Relaxed structures: I4/mcm BaTe2(112) on R3m BaTiO3(11-20)

1 cell of BaTe2(112) on 3 of BaTiO3(11-20), with [11-1] along [2-201]; the film is strained by +2.2% and −3.7% in the plane and +0.5% along its normal. The learned potential PET-MAD placed the film on the substrate, for up to three pairs of terminations. DFT then relaxed up to 6 Å on each side of the interface, with the rest of the substrate held and the rest of the film rigid, and the same atoms of each slab alone.

The strained slab of I4/mcm BaTe2(112) alone (14 Ba and 28 Te atoms), relaxed in r2SCAN+rVV10:
42
Lattice="-3.9862 5.6645 0 -8.0184 -5.6645 0 0 0 35.84" pbc="T T F"
Te -9.931 1.061 6.887
Te -3.752 -1.629 7.776
Te -1.473 0.004 7.776
Ba -6.633 0.633 7.88
Ba -2.63 3.484 7.893
Te -7.195 -2.829 8.636
Te -4.197 1.44 10.235
Ba -4.813 -1.944 11.135
Ba -0.818 0.893 11.129
Te -9.961 -1.319 11.186
Te -7.668 0.281 11.168
Te -5.389 3.152 12.089
Te -6.491 -3.858 13.616
Te -4.192 -0.987 14.546
Te -1.949 0.654 14.526
Ba -7.072 1.23 14.528
Ba -3.048 4.093 14.547
Te -7.665 -2.144 15.467
Te -4.735 2.175 16.994
Ba -5.323 -1.203 17.925
Te -10.453 -0.618 17.924
Te -8.211 1.023 17.904
Ba -1.329 1.599 17.905
Te -5.908 3.889 18.845
Te -7.01 -3.121 20.371
Te -4.711 -0.249 21.302
Te -2.468 1.392 21.282
Ba -7.591 1.967 21.283
Ba -3.567 4.83 21.303
Te -8.184 -1.407 22.222
Te -5.254 2.912 23.749
Te -8.703 1.715 24.641
Ba -5.828 -0.492 24.685
Te -10.979 0.133 24.665
Ba -1.851 2.329 24.671
Te -2.447 -1.045 25.62
Te -7.506 -2.425 27.197
Ba -8.05 2.551 27.923
Ba -3.963 5.426 27.939
Te -5.191 0.391 28.1
Te -2.895 1.982 28.075
Te -8.7 -0.695 29.016
